Relaxed structures: amorphous Zr57Si26Hf17 oxide

A learned potential made each cell by melting and quenching, and DFT then relaxed it at 0 K.

A cell of the glass, with its volume free (Hf6O68Si9Zr19), relaxed in r2SCAN+rVV10:
102
Lattice="10.8706 0 0 0 10.8706 0 0 0 10.8706" pbc="T T T"
O 0.938 5.683 0.082
Zr 1.679 1.365 0.33
O 5.966 6.756 0.347
O 2.421 10.264 0.311
Si 9.52 0.964 0.396
O 10.397 2.335 0.742
O 6.929 4.027 0.7
O 0.538 8.303 1.003
O 9.402 4.942 1.149
O 3.452 5.372 1.143
O 6.379 9.921 1.066
O 8.818 7.381 1.438
Zr 7.425 5.753 1.515
O 3.884 8.525 1.727
Zr 10.693 6.561 1.771
O 9.261 0.222 1.853
O 3.008 2.666 1.873
O 4.465 0.528 2.039
Zr 8.042 9.272 1.97
Zr 1.978 9.391 2.128
O 1.241 0.566 2.155
Zr 4.278 6.615 2.384
O 0.527 4.742 2.685
O 6.422 7.984 2.715
Si 4.079 1.835 2.843
Zr 5.05 9.725 3.013
O 5.96 5.533 3.071
O 8.693 2.433 3.209
Hf 10.546 0.734 3.421
O 5.522 2.48 3.372
O 2.439 7.208 3.361
O 0.086 9.54 3.384
O 6.918 10.579 3.371
Zr 2.077 3.758 3.464
Hf 9.654 4.094 3.635
O 8.346 5.62 3.558
O 2.989 10.068 3.694
O 3.66 4.88 3.803
O 10.71 6.997 3.785
O 8.6 8.484 3.924
O 0.318 2.604 3.992
O 3.163 1.899 4.238
Hf 7.362 1.389 4.302
Si 10.189 8.425 4.296
O 4.651 7.713 4.444
Zr 7.037 7.109 4.47
Zr 5.406 4.171 4.675
O 9.103 0.407 4.829
Si 3.058 7.492 4.863
O 4.897 10.586 5.031
O 0.814 0.514 5.234
Hf 2.783 0.171 5.541
O 6.949 3.035 5.473
O 1.613 4.159 5.535
O 2.234 8.696 5.559
O 9.623 3.856 5.652
O 6.526 5.536 5.742
O 10.285 8.874 5.857
O 3.02 6.355 6.047
Zr 0.304 2.359 6.139
O 7.176 8.267 6.119
O 7.084 0.456 6.3
O 4.165 3.92 6.329
Si 5.547 0.013 6.481
Si 2.776 4.819 6.487
Zr 7.945 4.4 6.768
Zr 9.086 10.515 6.793
O 4.508 1.152 6.962
O 2.035 1.936 6.978
O 8.799 6.172 7.16
Hf 1.045 8.623 7.233
O 9.811 1.405 7.267
O 5.333 9.556 7.417
O 2.531 10.164 7.431
O 0.534 6.705 7.461
Si 6.648 8.544 7.591
O 2.498 4.494 8.059
O 10.42 9.685 8.148
Zr 3.551 2.49 8.175
Si 10.05 6.191 8.188
O 7.703 9.598 8.296
O 7.255 3.649 8.45
O 6.307 7.299 8.57
O 10.13 4.61 8.725
O 1.616 8.624 9.241
Zr 3.195 9.901 9.342
O 2.891 1.086 9.492
O 3.884 6.69 9.527
O 9.789 7.157 9.479
O 5.666 1.08 9.562
O 4.459 3.635 9.699
Si 5.291 7.386 9.876
O 5.034 9.028 9.924
Zr 6.403 2.932 10.034
Zr 10.488 8.938 10.081
Zr 6.831 10.439 10.112
Zr 2.871 5.068 10.178
O 1.606 3.261 10.3
O 10.789 0.239 10.49
O 8.115 1.33 10.51
Hf 10.639 4.131 10.581
O 8.663 9.591 10.809

A cell of the glass, with its volume free (Hf5O66Si9Zr19), relaxed in r2SCAN+rVV10:
99
Lattice="10.6302 0 0 0 10.6302 0 0 0 10.6302" pbc="T T T"
O 3.134 6.593 0.012
Zr 6.361 8.155 0.003
O 8.168 1.796 0.245
O 0.205 2.799 0.158
O 2.559 0.066 0.304
O 7.695 9.76 0.318
Zr 4.357 5.144 0.76
O 9.886 6.72 0.834
O 5.758 6.466 0.98
Hf 9.377 8.71 1.005
O 1.032 8.544 1.222
O 6.161 3.876 1.294
Hf 1.427 6.573 1.251
Zr 1.991 3.196 1.443
O 7.665 7.701 1.595
O 10.002 10.613 1.552
Zr 5.559 1.881 1.816
Hf 9.526 1.931 1.778
Zr 7.566 5.66 1.908
O 8.908 3.96 2.125
O 0.695 4.642 2.116
Zr 1.501 10.375 2.074
O 0.99 1.706 2.264
O 3.045 5.223 2.265
O 5.817 10.58 2.274
O 3.673 2.325 2.421
O 7.77 1.668 3.094
O 9.55 8.473 3.086
Si 10.112 4.439 3.222
O 9.286 5.909 3.419
O 1.182 6.977 3.369
O 2.858 0.069 3.619
O 6.485 5.353 3.588
O 5.274 8.402 3.691
Si 6.028 9.851 3.687
O 10.109 2.851 3.806
Si 10.243 7.212 3.764
O 5.62 2.57 4.084
O 0.492 10.027 4.091
O 7.535 9.641 4.265
Si 7.143 2.073 4.523
O 0.466 4.87 4.624
Zr 2.467 5.712 4.629
Zr 3.633 1.745 4.676
O 5.253 0.159 4.794
O 3.516 3.94 4.844
O 4.452 6.282 4.982
Zr 9.36 9.641 5.018
Zr 5.607 4.54 5.059
Si 4.643 7.897 5.093
O 1.587 1.798 5.222
Si 0.055 2.235 5.224
O 3.05 8.219 5.197
O 7.617 3.461 5.308
O 10.085 7.502 5.343
Zr 2 9.906 5.445
O 9.576 1.069 5.525
O 7.12 1.137 5.905
O 3.437 0.294 6.284
O 5.575 8.417 6.328
O 10.262 3.286 6.438
O 1.734 6.198 6.421
Hf 10.427 5.61 6.459
O 4.78 2.3 6.928
O 6.098 5.47 6.877
O 0.571 9.706 6.884
Zr 5.447 0.239 6.965
Zr 8.343 2.437 7.06
O 8.826 9.033 7.052
O 8.65 6.164 7.289
Zr 7.243 7.626 7.537
O 3.605 5.551 8.011
Si 10.245 8.966 7.96
O 0.265 4.819 8.218
Si 5.183 5.575 8.211
O 0.113 7.421 8.181
O 9.602 1.311 8.277
O 6.674 9.685 8.34
O 6.956 1.728 8.432
O 2.085 2.324 8.378
O 8.621 3.748 8.635
Zr 2.135 6.763 8.702
O 4.129 0.314 8.76
Zr 0.269 2.833 8.792
Zr 3.996 2.395 8.852
O 5.711 6.97 8.871
O 2.639 8.71 8.941
O 5.418 4.287 9.209
Zr 8.119 0.191 9.351
O 8.123 7.569 9.412
O 9.893 9.57 9.436
Zr 9.466 5.907 9.482
Si 3.442 9.848 9.835
Hf 7.098 3.309 10.023
O 0.932 5.867 10.085
O 5.37 1.946 10.483
O 3.177 3.591 10.515
O 7.918 5.106 10.544
O 4.666 9.14 10.619

A cell of the glass, with its volume free (Hf6O66Si8Zr19), relaxed in r2SCAN+rVV10:
99
Lattice="10.6446 0 0 0 10.6446 0 0 0 10.6446" pbc="T T T"
Zr 3.451 6.37 0.121
O 5.76 2.242 0.33
O 4.48 10.466 0.258
Zr 6.299 4.214 0.38
O 10.338 4.863 0.542
Si 0.424 6.3 0.544
Si 2.966 9.832 0.565
O 8.49 9.371 0.727
O 3.016 8.268 0.769
Hf 9.472 0.604 0.908
O 9.964 7.427 0.944
Zr 6.517 10.112 1.019
Zr 1.184 3.669 1.063
O 4.921 5.398 1.069
O 5.885 8.148 1.39
Hf 4.173 1.634 1.535
O 0.116 1.996 1.575
O 1.596 6.124 1.716
O 7.824 1.15 1.785
O 2.582 0.104 1.881
O 7.569 4.081 1.893
O 2.644 2.667 2.398
O 10.439 10.199 2.389
O 5.47 0.259 2.586
O 5.234 2.93 2.713
Zr 9.453 8.358 2.77
Si 6.159 7.919 2.954
Hf 1.171 1.077 3.083
O 7.445 8.899 3.208
Zr 7.254 2.717 3.256
O 0.597 4.271 3.295
O 6.185 6.454 3.716
Hf 1.4 6.056 3.844
O 8.926 6.639 3.766
O 0.588 7.973 3.813
O 4.93 8.525 3.927
O 3.362 5.34 3.985
Zr 3.86 3.339 4.191
O 10.02 1.465 4.42
O 7.447 0.929 4.513
O 1.834 2.478 4.621
O 8.681 3.839 4.602
Zr 5.503 10.467 4.602
O 1.598 10.576 4.637
O 4.17 1.294 4.746
O 6.144 3.623 4.857
Zr 7.693 5.599 4.939
Zr 4.45 6.784 5.082
Si 8.888 0.621 5.249
Zr 0.037 3.505 5.161
O 9.312 9.594 5.194
O 2.519 7.287 5.326
O 0.608 5.388 5.611
Zr 1.392 8.893 5.577
O 6.552 9.741 6.12
O 3.504 9.859 6.064
Zr 2.48 1.24 6.197
O 7.956 7.239 6.238
O 3.78 3.312 6.255
O 5.493 5.606 6.267
Si 9.063 8.415 6.381
O 10.565 7.756 6.567
O 8.805 1.089 6.814
O 0.863 2.451 6.912
Hf 5.694 3.499 6.894
O 4.839 7.839 6.868
O 7.437 4.805 7.28
O 1.116 10.376 7.283
Si 4.015 9.104 7.422
O 6.169 1.644 7.51
O 9.902 4.363 7.61
O 8.854 9.247 7.742
O 2.208 5.054 7.83
Zr 0.556 5.996 7.757
Zr 7.144 10.432 7.858
O 3.284 1.464 8.003
Zr 6.169 6.64 8.101
O 2.605 8.547 8.101
O 4.944 10.032 8.325
Zr 10.03 2.221 8.423
Si 8.488 4.792 8.609
Si 1.401 9.558 8.677
Zr 2.685 3.361 8.787
O 4.898 3.561 8.799
O 9.298 6.306 8.863
O 7.03 8.252 8.965
O 4.56 6.551 9.17
O 0.155 8.719 9.199
Hf 4.94 1.335 9.265
O 8.5 3.302 9.318
O 9.672 0.656 9.588
O 7.168 5.431 9.607
O 0.856 2.87 9.663
Zr 8.96 8.211 9.677
O 6.793 0.265 9.805
O 1.248 6.535 9.812
O 2.001 10.305 9.981
O 3.329 2.045 10.42
O 2.674 4.473 10.567

A cell of the glass, with its volume free (Hf6O68Si9Zr19), relaxed in r2SCAN+rVV10:
102
Lattice="10.7333 0 0 0 10.7333 0 0 0 10.7333" pbc="T T T"
O 9.72 0.351 0.026
Si 7.394 1.859 0.04
Si 5.272 5.868 0.012
O 5.251 10.395 0.096
O 5.969 2.593 0.214
O 3.369 2.159 0.326
O 8.615 2.859 0.301
Zr 3.127 10.664 0.278
O 2.097 5.186 0.505
Si 0.125 10.235 0.835
O 0.44 2.946 0.926
O 10.082 5.891 0.947
O 7.481 0.696 1.231
O 10.498 8.648 1.258
Hf 2.238 3.505 1.614
O 5.181 5.983 1.613
O 8.012 7.743 1.629
O 1.367 0.271 1.657
Zr 1.217 6.799 1.662
Zr 9.428 4.077 1.792
O 3.692 9.872 2.021
Zr 5.794 10.158 2.071
O 7.749 4.959 2.219
Si 8.406 0.609 2.609
O 4.071 3.733 2.633
O 9.913 10.625 2.573
Zr 6.793 6.574 2.803
O 2.875 7.288 2.82
O 5.33 1.107 3.029
O 1.793 5.032 3
O 5.479 8.359 3.033
Hf 9.266 8.538 3.131
O 8.527 2.073 3.189
O 7.622 10.093 3.273
O 1.925 2.429 3.386
O 0.01 7.228 3.484
O 10.259 3.829 3.63
Zr 3.788 5.617 3.583
Hf 1.129 0.479 3.689
Zr 3.606 8.981 3.947
Zr 4.03 2.15 4.07
O 3.051 0.396 4.202
O 7.873 7.388 4.262
O 1.496 9.272 4.285
O 5.763 5.634 4.526
Hf 1.168 4.032 4.832
Hf 9.075 2.676 5.103
O 3.353 4.237 5.061
O 7.896 4.276 5.141
O 9.569 8.954 5.098
O 10.703 1.177 5.171
O 3.674 7.182 5.284
Zr 0.542 7.839 5.509
O 4.769 9.671 5.451
Si 6.555 4.857 5.749
O 1.143 5.825 5.795
O 4.691 1.575 6.059
O 2.033 2.535 6.145
O 7.786 1.65 6.22
O 10.403 3.687 6.235
Zr 8.102 7.889 6.204
O 5.629 3.707 6.386
Si 4.363 0.019 6.561
O 9.73 6.887 6.625
Si 4.07 7.097 6.886
Hf 1.059 0.881 7.045
O 7.045 5.873 7.035
O 2.837 10.691 7.027
Zr 3.495 3.62 7.108
O 0.654 9.371 7.074
O 7.901 9.501 7.261
O 5.374 7.936 7.395
Zr 6.419 2.001 7.503
O 4.17 5.581 7.504
Zr 10.678 5.216 7.666
O 2.774 7.601 7.737
O 5.428 10.725 7.834
O 10.002 0.881 8.116
O 1.993 4.473 8.212
O 7.238 3.669 8.469
Si 7.426 5.238 8.592
O 4.526 2.564 8.657
O 1.574 1.773 8.777
O 0.774 6.657 8.809
Zr 1.398 8.69 8.847
O 10.139 3.793 8.927
O 8.835 5.998 8.877
Zr 8.762 10.209 8.858
Zr 5.404 9.038 9.15
O 7.422 1.1 9.326
Zr 2.654 6.009 9.409
O 9.959 8.654 9.397
O 3.399 9.493 9.403
Zr 10.639 2.165 9.763
O 7.366 8.691 9.857
O 6.739 5.761 10.033
O 4.539 7.092 9.995
Si 4.578 2.909 10.232
O 4.383 4.547 10.273
O 1.196 10.166 10.264
Zr 8.958 7.339 10.514
O 1.944 7.628 10.709

A cell of the glass, with its volume free (Hf5O66Si9Zr19), relaxed in r2SCAN+rVV10:
99
Lattice="10.9991 0 0 0 10.9991 0 0 0 10.9991" pbc="T T T"
O 2.649 6.552 0.081
Si 9.299 7.242 0.136
Hf 8.882 10.077 0.203
Zr 10.973 4.142 0.287
O 10.546 6.237 0.327
O 4.471 9.439 0.361
O 4.724 1.02 0.585
O 3.735 4.134 0.694
O 8.799 4.057 0.765
Hf 1.039 10.681 0.854
Hf 9.041 2.068 1.301
O 8.919 8.303 1.343
Si 4.295 10.679 1.364
O 10.077 0.144 1.595
Zr 4.849 2.875 1.638
O 1.333 4.748 1.642
Hf 1.408 6.887 1.691
O 6.253 4.478 1.884
O 0.619 8.878 1.944
O 10.824 2.797 1.99
O 5.859 7.896 2.036
O 2.815 10.632 1.993
O 7.156 1.78 2.281
O 7.689 10.193 2.357
O 3.119 2.189 2.621
O 3.047 7.302 2.649
O 5.181 10.951 2.753
Si 6.797 0.389 3.011
O 8.384 6.36 3.054
Zr 7.573 8.193 3.064
Zr 1.446 3.291 3.222
O 0.068 6.539 3.183
Si 6.397 4.581 3.495
O 0.991 0.386 3.689
Zr 10.865 9.601 3.706
Zr 4.571 7.598 3.751
O 5.266 3.369 3.858
Zr 3.05 0.488 4.023
O 7.815 3.981 3.99
Si 9.706 6.654 3.978
O 2.133 4.919 4.148
O 5.783 5.955 4.084
O 9.349 8.278 4.268
O 3.849 9.47 4.528
O 6.888 0.47 4.603
O 6.361 8.663 4.685
O 10.728 2.907 4.779
O 1.004 8.672 4.914
O 2.278 2.221 4.954
O 9.948 10.874 5.227
O 9.67 5.784 5.344
O 3.312 6.975 5.424
Zr 9.113 3.923 5.459
Si 2.621 5.487 5.552
O 4.581 0.939 5.704
Hf 0.52 1.292 5.74
Zr 4.993 2.995 5.885
Zr 6.001 10.202 5.901
O 2.091 10.89 5.937
Zr 2.561 8.792 6.108
O 3.821 4.563 6.17
O 6.829 3.565 6.466
O 1.549 5.352 6.763
Si 9.4 10.515 6.759
O 7.781 10.336 6.872
O 4.2 9.731 7.144
O 9.146 3.27 7.358
O 10.186 9.229 7.351
Zr 3.286 0.745 7.504
O 10.23 0.792 7.454
O 1.485 2.121 7.472
O 4.04 2.607 7.718
Si 7.61 3.23 7.899
Zr 2.42 4.023 8.015
O 2.053 8.271 8.056
O 7.004 1.799 8.374
O 1.769 10.782 8.542
Zr 0.392 9.119 8.929
O 7.419 4.39 8.982
O 4.498 0.163 9.122
O 3.6 5.014 9.182
Zr 0.416 1.548 9.26
O 4.91 7.994 9.26
Zr 3.492 9.307 9.35
O 1.018 3.724 9.533
Zr 6.219 0.99 10.007
O 9.756 8.352 10.038
O 10.576 10.694 10.106
O 7.053 9.667 10.393
O 10.083 2.361 10.53
O 1.773 9.242 10.597
Si 3.767 5.452 10.722
O 1.629 1.248 10.827
O 6.086 2.87 10.821
O 7.823 6.675 10.76
Zr 7.054 4.681 10.908
O 5.333 5.968 10.886
Zr 5.982 7.986 10.888
O 8.037 0.889 10.957

A cell of the glass, with its volume free (Hf6O66Si8Zr19), relaxed in r2SCAN+rVV10:
99
Lattice="10.7991 0 0 0 10.7991 0 0 0 10.7991" pbc="T T T"
O 10.756 2.38 0.004
Zr 6.634 3.563 0.17
O 8.719 4.134 0.206
O 7.878 1.667 0.417
O 5.34 7.8 0.354
Zr 9.818 5.774 0.495
Si 5.186 9.425 0.618
Zr 1.657 3.392 0.684
Si 0.637 8.973 0.917
O 10.193 7.977 0.994
O 2.449 1.486 1.187
O 5.435 4.802 1.175
O 3.838 10.181 1.153
O 5.244 1.966 1.427
Zr 7.964 8.047 1.407
Zr 9.302 2.558 1.611
O 6.363 9.763 1.697
O 1.878 8.465 1.904
O 0.328 10.345 1.898
O 0.145 3.733 2.311
O 2.743 4.053 2.329
O 8.812 6.346 2.318
O 7.66 3.404 2.392
Hf 2.406 0.02 2.519
O 8.785 9.562 2.745
Zr 4.486 5.099 2.861
Si 5.182 1.77 3.03
O 3.716 6.948 3.032
O 9.511 1.229 3.15
O 6.924 7.923 3.228
Si 10.022 10.503 3.167
Si 2.497 7.925 3.368
O 4.037 0.768 3.563
O 6.587 1.269 3.739
Zr 6.861 9.952 3.728
O 1.436 1.375 3.818
O 5.019 3.207 3.757
Zr 1.423 3.402 3.939
O 6.264 5.306 3.988
O 2.842 9.409 4.012
Hf 7.059 3.5 4.289
Zr 7.985 6.556 4.263
O 1.426 7.291 4.367
O 10.694 10.1 4.582
O 8.684 4.599 4.767
O 5.338 9.493 4.911
O 2.876 4.454 4.988
O 9.618 7.048 5.282
O 0.187 3.126 5.494
O 7.884 9.748 5.507
Zr 3.692 10.613 5.677
Hf 0.586 0.95 5.816
O 6.728 7.208 6.009
Zr 0.49 7.914 6.041
O 2.618 1.526 6.1
O 6.849 3.717 6.401
Si 3.476 4.573 6.487
Zr 9.767 4.844 6.526
O 1.592 10.029 6.534
O 9.545 0.636 6.733
O 5.399 0.688 6.708
O 4.449 5.81 6.671
Zr 5.982 8.874 6.765
Si 8.79 10.018 6.836
O 0.517 6 6.864
O 4.286 3.242 7.075
O 3.999 9.239 7.112
O 9.807 8.823 7.306
Zr 6.351 5.571 7.458
O 2.257 4.407 7.629
Zr 6.095 2.292 7.678
O 8.354 6.104 7.673
O 0.799 1.617 7.869
O 1.696 7.79 7.869
Hf 2.629 2.35 8.028
O 7.575 9.689 7.953
O 9.865 3.807 8.139
O 7.853 1.701 8.449
O 5.801 7.387 8.561
Hf 2.298 9.558 8.563
Zr 1.533 6.005 8.794
O 3.196 0.599 8.89
Zr 9.913 1.939 8.931
Zr 8.716 7.679 8.939
O 6.406 4.424 9.076
O 10.418 6.788 9.424
O 9.558 0.091 9.588
O 3.483 6.213 9.558
O 3.711 8.755 9.639
O 5.547 2.168 9.681
Si 4.568 7.397 9.691
Zr 7.608 0.169 9.899
O 2.951 2.945 9.97
O 5.541 10.452 10.193
O 1.181 9.437 10.293
O 7.96 9.031 10.422
O 8.116 6.634 10.611
Hf 4.066 1.192 10.672
O 0.986 5.134 10.664
